Relaxed structures from a DFT study of the aqueous cleavage of the Hf-O bond of Hf(OH)3-OY(OH)2(H2O) (a cluster model of doped or mixed HfO2) by HF2⁻; 3 further explicit waters

They can include metastable forms and fragments. Learned potentials proposed many of the starting structures.

The reactants' complex (2 F, 14 H, 1 Hf, 10 O and 1 Y atoms, charge -1, singlet), relaxed in B3LYP-D4 in a continuum of water:
28
pbc="F F F"
O 1 -1.674 2.946
Y 0.921 -1.002 0.959
O 1.147 -0.206 -1.334
O -2.96 2.235 1.251
O -0.731 0.555 1.143
Hf -1.736 1.777 -0.328
O -3.01 2.637 -1.66
O -1.604 0.028 -1.462
O -0.237 3.059 -0.601
F 0.507 -3.894 -1.448
F 2.234 2.114 -0.835
O 2.617 0.627 1.143
O -0.834 -2.187 -0.112
O 2.169 -2.804 0.034
H 1.083 -1.999 3.847
H 0.21 -0.088 -1.62
H -3.7 2.836 1.089
H -0.422 -2.882 -0.715
H -3.952 2.48 -1.806
H -2.058 0.012 -2.317
H 0.703 2.756 -0.675
H -0.954 0.765 2.061
H 2.527 1.32 0.4
H 2.702 1.107 1.98
H 1.546 0.707 -1.303
H -1.257 -1.5 -0.692
H 1.554 -3.327 -0.606
H 2.534 -3.449 0.659

The products' complex (2 F, 14 H, 1 Hf, 10 O and 1 Y atoms, charge -1, singlet), relaxed in B3LYP-D4 in a continuum of water:
28
pbc="F F F"
O -0.129 -1.998 -0.908
Y 1.347 -1.545 0.85
O 3.026 -2.206 -0.353
O -2.095 -0.475 -1.418
O 2.667 -0.598 2.645
Hf -2.048 1.657 -1.431
O -1.708 1.571 0.648
O 0.035 1.497 -1.735
O -2.135 3.726 -1.275
F -2.225 1.855 -3.456
F -4.086 1.504 -1.294
O 1.066 -3.269 2.054
O -0.559 -0.439 1.766
O 1.671 0.698 0.08
H 0.24 -2.291 -1.754
H 3.428 -1.755 -1.106
H -2.936 -0.926 -1.26
H -1.023 0.362 1.333
H -1.558 2.383 1.152
H 0.395 1.373 -2.624
H -2.188 4.197 -0.433
H 3.252 -1.192 3.141
H 0.953 -3.914 2.758
H 2.566 0.942 -0.197
H -0.935 -1.388 -1.126
H -1.258 -0.991 2.145
H 1.042 1.028 -0.657
H 3.196 0.194 2.456

An intermediate (2 F, 14 H, 1 Hf, 10 O and 1 Y atoms, charge -1, singlet), relaxed in B3LYP-D4 in a continuum of water:
28
pbc="F F F"
O 1.637 -0.561 -2.123
Y 0.383 -1.56 -0.314
O -0.359 -3.296 -1.237
O -1.627 0.469 2.067
O -1.206 -0.03 -0.757
Hf -1.819 1.752 0.365
O 0.188 2.285 0.747
O -2.528 3.369 1.418
O -1.814 2.771 -1.441
F -3.743 1.091 0.101
F 3.785 -0.318 -0.745
O 1.65 0.114 0.882
O 2.606 -2.489 -0.02
O -0.578 -1.811 1.797
H 1.283 0.285 -2.435
H -0.549 -4.145 -1.645
H -1.36 0.885 2.898
H 3.238 -1.752 -0.285
H 0.579 2.96 0.176
H -3.471 3.536 1.548
H -1.385 2.41 -2.228
H -1.659 -0.145 -1.604
H 2.506 0.207 0.403
H 1.164 0.998 0.828
H 2.541 -0.362 -1.725
H 2.833 -3.257 -0.566
H -1.048 -0.901 1.985
H -1.245 -2.504 1.909

An intermediate (2 F, 14 H, 1 Hf, 10 O and 1 Y atoms, charge -1, singlet), relaxed in B3LYP-D4 in a continuum of water:
28
pbc="F F F"
O 0.048 -0.379 -2.103
Y -0.898 1.528 -0.973
O -1.002 2.776 -2.66
O 2.853 -2.737 1.964
O -0.618 -0.087 0.967
Hf 1.338 -1.522 1.389
O 1.924 -1.395 -0.62
O -0.084 -2.904 0.924
O 2.19 0.422 1.529
F 0.781 -1.302 3.336
F -2.51 -1.618 0.487
O -2.824 0.151 -1.306
O 1.319 1.96 -0.336
O -1.84 2.722 0.575
H 0.775 -0.827 -1.555
H -1.012 3.337 -3.441
H 3.465 -3.136 1.331
H 2.001 2.028 -1.021
H 2.706 -0.87 -0.846
H -1.009 -2.666 0.717
H 2.127 0.882 2.378
H -1.432 -0.706 0.858
H -3.683 0.589 -1.212
H -2.81 -0.6 -0.63
H -0.558 -1.083 -2.377
H 1.703 1.366 0.408
H -2.163 3.624 0.453
H -0.788 0.447 1.76
